Relaxed structures from a DFT study of an adlayer of Cp on Al-terminated θ-CuAl2(001)

They can include metastable forms and reference structures, such as a clean host or a free molecule. Learned potentials proposed many of the starting structures, and made any amorphous part.

A slab (Al80C10Cu30H10), relaxed in rev-vdW-DF2 with the first 60 atoms held:
130
Lattice="13.5152 0 0 0 13.5152 0 0 0 25" pbc="T T F"
Al 2.275 0.068 6
Al 5.474 0.428 6
Al 13.447 2.275 6
Al 3.131 2.635 6
Al 7.681 2.771 6
Al 10.88 3.131 6
Al 5.338 4.978 6
Al 8.537 5.338 6
Al 13.087 5.474 6
Al 2.771 5.834 6
Al 10.744 7.681 6
Al 0.428 8.041 6
Al 4.978 8.177 6
Al 8.177 8.537 6
Al 2.635 10.384 6
Al 5.834 10.744 6
Al 10.384 10.88 6
Al 0.068 11.24 6
Al 8.041 13.087 6
Al 11.24 13.447 6
Cu 0 0 7.218
Cu 9.461 1.352 7.218
Cu 5.406 2.703 7.218
Cu 1.352 4.055 7.218
Cu 10.812 5.406 7.218
Cu 6.758 6.758 7.218
Cu 2.703 8.109 7.218
Cu 12.164 9.461 7.218
Cu 8.109 10.812 7.218
Cu 4.055 12.164 7.218
Al 3.987 0.924 8.435
Al 7.186 1.284 8.435
Al 11.736 1.419 8.435
Al 1.419 1.779 8.435
Al 9.393 3.627 8.435
Al 12.591 3.987 8.435
Al 3.627 4.122 8.435
Al 6.826 4.482 8.435
Al 1.284 6.33 8.435
Al 4.482 6.69 8.435
Al 9.033 6.826 8.435
Al 12.232 7.186 8.435
Al 6.69 9.033 8.435
Al 9.889 9.393 8.435
Al 0.924 9.529 8.435
Al 4.122 9.889 8.435
Al 12.096 11.736 8.435
Al 1.779 12.096 8.435
Al 6.33 12.232 8.435
Al 9.529 12.591 8.435
Cu 0 0 9.653
Cu 9.461 1.352 9.653
Cu 5.406 2.703 9.653
Cu 1.352 4.055 9.653
Cu 10.812 5.406 9.653
Cu 6.758 6.758 9.653
Cu 2.703 8.109 9.653
Cu 12.164 9.461 9.653
Cu 8.109 10.812 9.653
Cu 4.055 12.164 9.653
Al 5.468 0.421 10.785
Al 13.456 2.261 10.797
Al 7.67 2.8 10.817
Al 10.898 3.118 10.825
Al 5.296 4.974 10.797
Al 8.523 5.325 10.814
Al 2.772 5.816 10.789
Al 10.752 7.675 10.806
Al 4.959 8.163 10.844
Al 8.186 8.527 10.842
Al 2.617 10.363 10.786
Al 5.814 10.701 10.786
Al 10.391 10.901 10.805
Al 0.103 11.214 10.799
Al 8.018 13.09 10.826
Al 11.239 13.43 10.802
Al 2.298 0.105 10.904
Al 3.122 2.626 10.926
Al 13.111 5.541 10.867
Al 0.425 8.046 10.95
Cu 9.447 1.36 12.142
Cu 5.368 2.71 12.132
Cu 1.342 4.05 12.075
Cu 10.832 5.395 12.138
Cu 6.745 6.777 12.141
Cu 2.682 8.091 12.132
Cu 12.168 9.473 12.085
Cu 8.111 10.803 12.142
Cu 4.039 12.139 12.083
Cu 0.048 13.498 12.127
Al 12.561 3.858 13.025
Al 4.446 6.495 13.041
Al 1.736 11.851 13.017
Al 7.159 1.232 13.065
Al 11.737 1.362 13.111
Al 9.272 3.672 13.078
Al 6.764 4.5 13.146
Al 9.036 6.845 13.093
Al 6.528 9.095 13.076
Al 9.893 9.35 13.07
Al 12.101 11.73 13.082
Al 6.321 12.219 13.067
Al 9.616 12.571 13.081
Al 4.014 9.906 13.163
Al 4.313 0.77 13.254
Al 1.169 1.87 13.279
Al 1.609 6.182 13.264
Al 11.979 7.279 13.269
Al 3.557 3.979 13.394
Al 0.857 9.391 13.404
C 2.249 1.872 15.005
C 13.033 7.3 15.004
C 3.429 0.882 15.105
C 0.71 6.323 15.111
C 2.955 3.222 15.247
C 0.208 8.66 15.242
H 0.442 5.29 15.385
H 3.165 13.36 15.363
H 2.312 4.022 15.643
H 13.065 9.461 15.612
H 1.541 1.668 15.84
H 12.327 7.091 15.839
C 4.421 1.558 15.966
C 4.15 2.89 16.041
C 1.681 7.013 15.987
C 1.394 8.342 16.056
H 5.295 1.063 16.393
H 2.558 6.531 16.424
H 4.771 3.631 16.549
H 1.999 9.09 16.571

A slab (Al80C10Cu30H10), relaxed in rev-vdW-DF2 with the first 60 atoms held:
130
Lattice="13.5152 0 0 0 13.5152 0 0 0 25" pbc="T T F"
Al 2.275 0.068 6
Al 5.474 0.428 6
Al 13.447 2.275 6
Al 3.131 2.635 6
Al 7.681 2.771 6
Al 10.88 3.131 6
Al 5.338 4.978 6
Al 8.537 5.338 6
Al 13.087 5.474 6
Al 2.771 5.834 6
Al 10.744 7.681 6
Al 0.428 8.041 6
Al 4.978 8.177 6
Al 8.177 8.537 6
Al 2.635 10.384 6
Al 5.834 10.744 6
Al 10.384 10.88 6
Al 0.068 11.24 6
Al 8.041 13.087 6
Al 11.24 13.447 6
Cu 0 0 7.218
Cu 9.461 1.352 7.218
Cu 5.406 2.703 7.218
Cu 1.352 4.055 7.218
Cu 10.812 5.406 7.218
Cu 6.758 6.758 7.218
Cu 2.703 8.109 7.218
Cu 12.164 9.461 7.218
Cu 8.109 10.812 7.218
Cu 4.055 12.164 7.218
Al 3.987 0.924 8.435
Al 7.186 1.284 8.435
Al 11.736 1.419 8.435
Al 1.419 1.779 8.435
Al 9.393 3.627 8.435
Al 12.591 3.987 8.435
Al 3.627 4.122 8.435
Al 6.826 4.482 8.435
Al 1.284 6.33 8.435
Al 4.482 6.69 8.435
Al 9.033 6.826 8.435
Al 12.232 7.186 8.435
Al 6.69 9.033 8.435
Al 9.889 9.393 8.435
Al 0.924 9.529 8.435
Al 4.122 9.889 8.435
Al 12.096 11.736 8.435
Al 1.779 12.096 8.435
Al 6.33 12.232 8.435
Al 9.529 12.591 8.435
Cu 0 0 9.653
Cu 9.461 1.352 9.653
Cu 5.406 2.703 9.653
Cu 1.352 4.055 9.653
Cu 10.812 5.406 9.653
Cu 6.758 6.758 9.653
Cu 2.703 8.109 9.653
Cu 12.164 9.461 9.653
Cu 8.109 10.812 9.653
Cu 4.055 12.164 9.653
Al 2.276 0.059 10.83
Al 5.492 0.418 10.829
Al 13.419 2.261 10.791
Al 3.12 2.6 10.79
Al 7.705 2.784 10.813
Al 10.904 3.11 10.791
Al 5.321 4.979 10.839
Al 8.542 5.314 10.803
Al 2.767 5.832 10.787
Al 10.751 7.676 10.8
Al 4.964 8.194 10.816
Al 8.19 8.514 10.817
Al 2.591 10.381 10.8
Al 5.812 10.717 10.801
Al 0.065 11.229 10.805
Al 8.047 13.082 10.793
Al 13.109 5.522 10.905
Al 0.409 8.049 10.944
Al 10.395 10.953 10.864
Al 11.261 13.445 10.949
Cu 9.497 1.328 12.125
Cu 5.425 2.702 12.145
Cu 1.33 4.043 12.09
Cu 10.853 5.394 12.12
Cu 6.744 6.75 12.145
Cu 2.658 8.127 12.135
Cu 12.137 9.501 12.099
Cu 8.1 10.778 12.105
Cu 4.043 12.174 12.13
Cu 0.025 13.512 12.091
Al 12.526 3.754 13.016
Al 9.842 9.268 13.024
Al 1.742 11.923 13.043
Al 3.887 0.966 13.084
Al 7.19 1.238 13.075
Al 1.397 1.791 13.103
Al 9.477 3.582 13.14
Al 3.622 4.119 13.069
Al 6.98 4.439 13.073
Al 4.452 6.648 13.072
Al 9.034 6.769 13.112
Al 6.581 9.059 13.083
Al 4.073 9.902 13.138
Al 6.32 12.243 13.073
Al 1.61 6.19 13.264
Al 11.991 7.28 13.259
Al 12.368 11.665 13.276
Al 9.194 12.663 13.262
Al 11.726 1.267 13.399
Al 0.842 9.424 13.4
C 13.049 7.302 14.997
C 11.523 12.318 15.009
C 0.726 6.327 15.115
C 9.983 12.242 15.114
C 11.773 0.309 15.244
C 0.217 8.662 15.242
H 0.47 5.29 15.384
H 9.572 11.256 15.384
H 12.777 0.565 15.62
H 13.071 9.457 15.622
H 12.333 7.092 15.823
H 11.963 11.74 15.852
C 10.627 0.762 16.049
C 1.701 7.023 15.979
C 1.408 8.351 16.048
C 9.606 13.38 15.979
H 8.612 -0.001 16.41
H 2.581 6.544 16.413
H 10.583 1.727 16.559
H 2.013 9.103 16.559

A slab (Al80C15Cu30H15), relaxed in rev-vdW-DF2 with the first 60 atoms held:
140
Lattice="13.5152 0 0 0 13.5152 0 0 0 25" pbc="T T F"
Al 2.275 0.068 6
Al 5.474 0.428 6
Al 13.447 2.275 6
Al 3.131 2.635 6
Al 7.681 2.771 6
Al 10.88 3.131 6
Al 5.338 4.978 6
Al 8.537 5.338 6
Al 13.087 5.474 6
Al 2.771 5.834 6
Al 10.744 7.681 6
Al 0.428 8.041 6
Al 4.978 8.177 6
Al 8.177 8.537 6
Al 2.635 10.384 6
Al 5.834 10.744 6
Al 10.384 10.88 6
Al 0.068 11.24 6
Al 8.041 13.087 6
Al 11.24 13.447 6
Cu 0 0 7.218
Cu 9.461 1.352 7.218
Cu 5.406 2.703 7.218
Cu 1.352 4.055 7.218
Cu 10.812 5.406 7.218
Cu 6.758 6.758 7.218
Cu 2.703 8.109 7.218
Cu 12.164 9.461 7.218
Cu 8.109 10.812 7.218
Cu 4.055 12.164 7.218
Al 3.987 0.924 8.435
Al 7.186 1.284 8.435
Al 11.736 1.419 8.435
Al 1.419 1.779 8.435
Al 9.393 3.627 8.435
Al 12.591 3.987 8.435
Al 3.627 4.122 8.435
Al 6.826 4.482 8.435
Al 1.284 6.33 8.435
Al 4.482 6.69 8.435
Al 9.033 6.826 8.435
Al 12.232 7.186 8.435
Al 6.69 9.033 8.435
Al 9.889 9.393 8.435
Al 0.924 9.529 8.435
Al 4.122 9.889 8.435
Al 12.096 11.736 8.435
Al 1.779 12.096 8.435
Al 6.33 12.232 8.435
Al 9.529 12.591 8.435
Cu 0 0 9.653
Cu 9.461 1.352 9.653
Cu 5.406 2.703 9.653
Cu 1.352 4.055 9.653
Cu 10.812 5.406 9.653
Cu 6.758 6.758 9.653
Cu 2.703 8.109 9.653
Cu 12.164 9.461 9.653
Cu 8.109 10.812 9.653
Cu 4.055 12.164 9.653
Al 2.279 0.055 10.82
Al 5.507 0.387 10.812
Al 13.412 2.259 10.803
Al 3.12 2.596 10.782
Al 7.692 2.737 10.844
Al 10.881 3.104 10.803
Al 5.311 4.961 10.82
Al 8.526 5.284 10.785
Al 2.754 5.832 10.791
Al 10.722 7.681 10.793
Al 8.159 8.529 10.793
Al 2.631 10.37 10.801
Al 0.087 11.218 10.799
Al 8.054 13.066 10.801
Al 13.096 5.517 10.911
Al 0.414 8.043 10.944
Al 4.983 8.237 10.881
Al 5.818 10.75 10.945
Al 10.386 10.953 10.857
Al 11.256 13.451 10.949
Cu 9.469 1.308 12.136
Cu 5.424 2.687 12.136
Cu 1.31 4.032 12.087
Cu 10.825 5.387 12.115
Cu 6.728 6.722 12.11
Cu 12.14 9.492 12.104
Cu 8.072 10.791 12.135
Cu 4.044 12.168 12.107
Cu 0.024 13.511 12.096
Cu 2.678 8.112 12.15
Al 7.101 1.102 13.041
Al 12.505 3.757 13.02
Al 4.44 6.531 13.02
Al 9.855 9.275 13.021
Al 1.722 11.942 13.039
Al 3.932 0.933 13.092
Al 1.441 1.774 13.089
Al 3.583 4.02 13.107
Al 6.953 4.427 13.084
Al 9.018 6.749 13.09
Al 9.453 3.572 13.153
Al 12.021 7.243 13.225
Al 12.292 11.679 13.234
Al 1.644 6.157 13.295
Al 7.019 8.871 13.302
Al 3.769 9.986 13.317
Al 9.061 12.694 13.349
Al 11.702 1.276 13.4
Al 0.837 9.406 13.428
Al 6.217 12.077 13.445
C 13.038 7.259 14.982
C 4.876 9.973 15.011
C 11.492 12.328 14.99
C 0.73 6.303 15.125
C 6.066 8.991 15.117
C 11.799 0.304 15.233
C 0.173 8.634 15.246
C 9.958 12.285 15.154
C 5.565 11.331 15.274
H 0.479 5.265 15.397
H 5.792 7.954 15.371
H 9.537 11.31 15.446
H 12.82 0.526 15.579
H 12.999 9.409 15.617
H 4.896 12.124 15.646
H 12.308 7.032 15.792
H 11.949 11.72 15.804
H 4.179 9.752 15.851
C 1.666 7.015 16.022
C 7.004 9.663 16.049
C 9.642 13.435 16.028
C 10.69 0.788 16.071
C 1.345 8.336 16.09
C 6.714 10.988 16.136
H 8.664 0.093 16.482
H 2.541 6.551 16.48
H 7.856 9.166 16.517
H 10.687 1.753 16.582
H 1.917 9.095 16.628
H 7.291 11.72 16.704

A slab (Al80C15Cu30H15), relaxed in rev-vdW-DF2 with the first 60 atoms held:
140
Lattice="13.5152 0 0 0 13.5152 0 0 0 25" pbc="T T F"
Al 2.275 0.068 6
Al 5.474 0.428 6
Al 13.447 2.275 6
Al 3.131 2.635 6
Al 7.681 2.771 6
Al 10.88 3.131 6
Al 5.338 4.978 6
Al 8.537 5.338 6
Al 13.087 5.474 6
Al 2.771 5.834 6
Al 10.744 7.681 6
Al 0.428 8.041 6
Al 4.978 8.177 6
Al 8.177 8.537 6
Al 2.635 10.384 6
Al 5.834 10.744 6
Al 10.384 10.88 6
Al 0.068 11.24 6
Al 8.041 13.087 6
Al 11.24 13.447 6
Cu 0 0 7.218
Cu 9.461 1.352 7.218
Cu 5.406 2.703 7.218
Cu 1.352 4.055 7.218
Cu 10.812 5.406 7.218
Cu 6.758 6.758 7.218
Cu 2.703 8.109 7.218
Cu 12.164 9.461 7.218
Cu 8.109 10.812 7.218
Cu 4.055 12.164 7.218
Al 3.987 0.924 8.435
Al 7.186 1.284 8.435
Al 11.736 1.419 8.435
Al 1.419 1.779 8.435
Al 9.393 3.627 8.435
Al 12.591 3.987 8.435
Al 3.627 4.122 8.435
Al 6.826 4.482 8.435
Al 1.284 6.33 8.435
Al 4.482 6.69 8.435
Al 9.033 6.826 8.435
Al 12.232 7.186 8.435
Al 6.69 9.033 8.435
Al 9.889 9.393 8.435
Al 0.924 9.529 8.435
Al 4.122 9.889 8.435
Al 12.096 11.736 8.435
Al 1.779 12.096 8.435
Al 6.33 12.232 8.435
Al 9.529 12.591 8.435
Cu 0 0 9.653
Cu 9.461 1.352 9.653
Cu 5.406 2.703 9.653
Cu 1.352 4.055 9.653
Cu 10.812 5.406 9.653
Cu 6.758 6.758 9.653
Cu 2.703 8.109 9.653
Cu 12.164 9.461 9.653
Cu 8.109 10.812 9.653
Cu 4.055 12.164 9.653
Al 2.293 0.098 10.792
Al 5.532 0.387 10.795
Al 13.395 2.271 10.811
Al 3.131 2.625 10.799
Al 7.708 2.78 10.839
Al 10.856 3.109 10.828
Al 5.351 4.952 10.824
Al 8.532 5.32 10.813
Al 13.065 5.453 10.844
Al 2.79 5.814 10.811
Al 10.693 7.675 10.774
Al 0.402 8.001 10.799
Al 8.152 8.528 10.784
Al 2.63 10.382 10.795
Al 0.074 11.232 10.796
Al 8.069 13.057 10.808
Al 4.996 8.232 10.89
Al 5.831 10.745 10.944
Al 10.379 10.933 10.918
Al 11.249 13.451 10.958
Cu 0.025 0.012 12.092
Cu 5.438 2.682 12.13
Cu 1.323 4.056 12.117
Cu 10.791 5.393 12.114
Cu 6.738 6.714 12.106
Cu 2.704 8.095 12.129
Cu 12.116 9.454 12.136
Cu 8.089 10.757 12.149
Cu 4.067 12.183 12.096
Cu 9.475 1.331 12.16
Al 7.108 1.085 13.018
Al 12.514 3.803 13.036
Al 4.419 6.515 13.025
Al 9.815 9.058 13.017
Al 3.963 0.934 13.086
Al 1.468 1.78 13.067
Al 3.591 4.035 13.13
Al 6.859 4.435 13.137
Al 1.193 6.345 13.073
Al 12.21 7.16 13.11
Al 0.91 9.551 13.06
Al 1.774 12.07 13.052
Al 9.418 3.595 13.178
Al 3.849 9.977 13.246
Al 12.287 11.675 13.208
Al 7.048 8.825 13.322
Al 11.721 1.292 13.417
Al 8.923 6.476 13.382
Al 6.247 12.064 13.441
Al 9.081 12.682 13.354
C 4.867 9.978 14.985
C 11.522 12.303 14.969
C 6.044 8.983 15.112
C 9.987 12.254 15.147
C 11.83 0.277 15.232
C 5.566 11.329 15.26
H 5.72 7.96 15.365
H 9.579 11.268 15.419
H 12.859 0.485 15.567
C 8.895 5.686 15.606
H 4.897 12.125 15.625
C 8.399 3.434 15.722
H 10.518 4.123 15.743
C 7.167 4.161 15.712
C 9.457 4.353 15.65
C 7.48 5.534 15.714
H 8.501 2.351 15.777
H 6.173 3.733 15.842
H 6.762 6.348 15.786
H 4.149 9.766 15.809
H 11.987 11.686 15.771
H 9.444 6.584 15.899
C 10.745 0.718 16.129
C 6.967 9.641 16.07
C 6.694 10.969 16.145
C 9.698 13.368 16.08
H 7.805 9.138 16.557
H 8.738 13.508 16.582
H 10.763 1.653 16.693
H 7.272 11.693 16.723

A slab (Al80C15Cu30H15), relaxed in rev-vdW-DF2 with the first 60 atoms held:
140
Lattice="13.5152 0 0 0 13.5152 0 0 0 25" pbc="T T F"
Al 2.275 0.068 6
Al 5.474 0.428 6
Al 13.447 2.275 6
Al 3.131 2.635 6
Al 7.681 2.771 6
Al 10.88 3.131 6
Al 5.338 4.978 6
Al 8.537 5.338 6
Al 13.087 5.474 6
Al 2.771 5.834 6
Al 10.744 7.681 6
Al 0.428 8.041 6
Al 4.978 8.177 6
Al 8.177 8.537 6
Al 2.635 10.384 6
Al 5.834 10.744 6
Al 10.384 10.88 6
Al 0.068 11.24 6
Al 8.041 13.087 6
Al 11.24 13.447 6
Cu 0 0 7.218
Cu 9.461 1.352 7.218
Cu 5.406 2.703 7.218
Cu 1.352 4.055 7.218
Cu 10.812 5.406 7.218
Cu 6.758 6.758 7.218
Cu 2.703 8.109 7.218
Cu 12.164 9.461 7.218
Cu 8.109 10.812 7.218
Cu 4.055 12.164 7.218
Al 3.987 0.924 8.435
Al 7.186 1.284 8.435
Al 11.736 1.419 8.435
Al 1.419 1.779 8.435
Al 9.393 3.627 8.435
Al 12.591 3.987 8.435
Al 3.627 4.122 8.435
Al 6.826 4.482 8.435
Al 1.284 6.33 8.435
Al 4.482 6.69 8.435
Al 9.033 6.826 8.435
Al 12.232 7.186 8.435
Al 6.69 9.033 8.435
Al 9.889 9.393 8.435
Al 0.924 9.529 8.435
Al 4.122 9.889 8.435
Al 12.096 11.736 8.435
Al 1.779 12.096 8.435
Al 6.33 12.232 8.435
Al 9.529 12.591 8.435
Cu 0 0 9.653
Cu 9.461 1.352 9.653
Cu 5.406 2.703 9.653
Cu 1.352 4.055 9.653
Cu 10.812 5.406 9.653
Cu 6.758 6.758 9.653
Cu 2.703 8.109 9.653
Cu 12.164 9.461 9.653
Cu 8.109 10.812 9.653
Cu 4.055 12.164 9.653
Al 2.262 0.048 10.84
Al 5.492 0.406 10.821
Al 13.391 2.261 10.774
Al 3.116 2.588 10.791
Al 10.86 3.127 10.798
Al 5.333 4.975 10.809
Al 2.775 5.826 10.79
Al 10.768 7.652 10.808
Al 4.967 8.195 10.809
Al 8.218 8.497 10.799
Al 2.593 10.375 10.809
Al 5.816 10.717 10.791
Al 0.055 11.221 10.805
Al 8.057 13.07 10.798
Al 7.716 2.827 10.882
Al 13.095 5.514 10.902
Al 0.413 8.039 10.937
Al 10.395 10.92 10.882
Al 11.249 13.435 10.937
Al 8.545 5.344 10.956
Cu 9.474 1.312 12.132
Cu 5.421 2.681 12.134
Cu 1.338 4.033 12.095
Cu 6.755 6.773 12.101
Cu 2.669 8.119 12.144
Cu 12.138 9.464 12.093
Cu 8.115 10.77 12.095
Cu 4.029 12.164 12.127
Cu 0.001 13.504 12.098
Cu 10.823 5.388 12.159
Al 7.134 1.135 13.029
Al 12.565 3.722 13.004
Al 9.816 9.19 13.009
Al 1.726 11.902 13.041
Al 3.878 0.948 13.088
Al 1.385 1.774 13.115
Al 3.633 4.122 13.062
Al 4.477 6.652 13.069
Al 6.629 9.047 13.083
Al 4.116 9.891 13.126
Al 6.29 12.14 13.113
Al 6.669 4.527 13.21
Al 1.559 6.2 13.239
Al 11.877 7.295 13.343
Al 12.364 11.617 13.265
Al 9.166 12.651 13.299
Al 11.715 1.198 13.447
Al 9.839 3.428 13.351
Al 8.973 6.694 13.416
Al 0.83 9.394 13.407
C 7.658 4.569 14.982
C 13.027 7.304 15.023
C 11.525 12.219 15.003
C 0.687 6.307 15.101
C 9.982 12.153 15.113
C 8.879 3.637 15.155
C 8.277 5.959 15.232
C 11.788 0.204 15.274
C 0.23 8.648 15.262
H 8.643 2.602 15.449
H 0.417 5.269 15.352
H 9.574 11.156 15.351
H 12.802 0.435 15.64
H 7.571 6.733 15.571
H 13.111 9.457 15.657
H 6.922 4.338 15.784
H 11.956 11.621 15.838
H 12.341 7.099 15.876
C 9.794 4.385 16.044
C 1.688 6.969 15.961
C 1.426 8.303 16.048
C 10.668 0.614 16.144
C 9.448 5.7 16.089
C 9.64 13.245 16.055
H 2.562 6.465 16.378
H 10.681 3.952 16.512
H 8.662 13.357 16.528
H 10.003 6.479 16.616
H 2.054 9.036 16.558
H 10.649 1.543 16.716

A slab (Al80C15Cu30H15), relaxed in rev-vdW-DF2 with the first 60 atoms held:
140
Lattice="13.5152 0 0 0 13.5152 0 0 0 25" pbc="T T F"
Al 2.275 0.068 6
Al 5.474 0.428 6
Al 13.447 2.275 6
Al 3.131 2.635 6
Al 7.681 2.771 6
Al 10.88 3.131 6
Al 5.338 4.978 6
Al 8.537 5.338 6
Al 13.087 5.474 6
Al 2.771 5.834 6
Al 10.744 7.681 6
Al 0.428 8.041 6
Al 4.978 8.177 6
Al 8.177 8.537 6
Al 2.635 10.384 6
Al 5.834 10.744 6
Al 10.384 10.88 6
Al 0.068 11.24 6
Al 8.041 13.087 6
Al 11.24 13.447 6
Cu 0 0 7.218
Cu 9.461 1.352 7.218
Cu 5.406 2.703 7.218
Cu 1.352 4.055 7.218
Cu 10.812 5.406 7.218
Cu 6.758 6.758 7.218
Cu 2.703 8.109 7.218
Cu 12.164 9.461 7.218
Cu 8.109 10.812 7.218
Cu 4.055 12.164 7.218
Al 3.987 0.924 8.435
Al 7.186 1.284 8.435
Al 11.736 1.419 8.435
Al 1.419 1.779 8.435
Al 9.393 3.627 8.435
Al 12.591 3.987 8.435
Al 3.627 4.122 8.435
Al 6.826 4.482 8.435
Al 1.284 6.33 8.435
Al 4.482 6.69 8.435
Al 9.033 6.826 8.435
Al 12.232 7.186 8.435
Al 6.69 9.033 8.435
Al 9.889 9.393 8.435
Al 0.924 9.529 8.435
Al 4.122 9.889 8.435
Al 12.096 11.736 8.435
Al 1.779 12.096 8.435
Al 6.33 12.232 8.435
Al 9.529 12.591 8.435
Cu 0 0 9.653
Cu 9.461 1.352 9.653
Cu 5.406 2.703 9.653
Cu 1.352 4.055 9.653
Cu 10.812 5.406 9.653
Cu 6.758 6.758 9.653
Cu 2.703 8.109 9.653
Cu 12.164 9.461 9.653
Cu 8.109 10.812 9.653
Cu 4.055 12.164 9.653
Al 5.453 0.423 10.788
Al 13.427 2.276 10.794
Al 10.877 3.136 10.8
Al 5.343 4.96 10.803
Al 13.089 5.531 10.795
Al 2.797 5.804 10.825
Al 10.762 7.656 10.841
Al 0.416 8.044 10.81
Al 4.971 8.146 10.83
Al 8.216 8.491 10.809
Al 2.608 10.363 10.787
Al 5.811 10.69 10.777
Al 10.372 10.853 10.839
Al 0.073 11.215 10.792
Al 8.001 13.081 10.792
Al 11.226 13.399 10.787
Al 2.285 0.104 10.931
Al 3.13 2.634 10.949
Al 7.698 2.849 10.881
Al 8.548 5.356 10.974
Cu 9.447 1.341 12.107
Cu 5.402 2.694 12.147
Cu 1.354 4.079 12.105
Cu 6.753 6.755 12.098
Cu 2.698 8.081 12.13
Cu 12.139 9.452 12.102
Cu 8.111 10.788 12.12
Cu 3.995 12.115 12.105
Cu 0.021 13.474 12.134
Cu 10.818 5.44 12.181
Al 7.161 1.125 13.011
Al 4.433 6.526 13.045
Al 9.818 9.189 13.032
Al 1.66 11.737 13.029
Al 11.757 1.41 13.053
Al 12.604 3.942 13.051
Al 1.153 6.355 13.054
Al 6.652 9.021 13.079
Al 4.153 9.847 13.086
Al 12.036 11.728 13.073
Al 6.291 12.134 13.087
Al 9.551 12.571 13.093
Al 1.239 1.826 13.207
Al 4.366 0.738 13.296
Al 9.728 3.502 13.287
Al 6.487 4.581 13.311
Al 12.115 7.268 13.328
Al 0.79 9.22 13.329
Al 3.57 3.999 13.415
Al 8.935 6.698 13.454
C 2.248 1.841 14.967
C 7.598 4.578 15.002
C 3.455 0.886 15.123
C 8.788 3.595 15.107
C 2.896 3.219 15.225
H 8.511 2.553 15.342
C 8.29 5.933 15.281
H 3.201 13.366 15.4
H 2.196 3.986 15.59
C 12.378 7.594 15.586
C 13.316 8.696 15.597
H 13.038 9.749 15.641
H 7.616 6.722 15.653
H 1.515 1.619 15.774
H 6.901 4.354 15.842
C 13.136 6.41 15.847
H 11.313 7.713 15.791
C 1.09 8.165 15.788
H 12.716 5.409 15.944
C 0.981 6.748 15.901
H 2.012 8.739 15.88
C 4.385 1.606 16.02
C 4.063 2.927 16.079
C 9.71 4.252 16.064
H 1.809 6.067 16.088
C 9.42 5.575 16.164
H 5.259 1.146 16.485
H 10.546 3.744 16.549
H 4.635 3.689 16.614
H 9.976 6.292 16.771
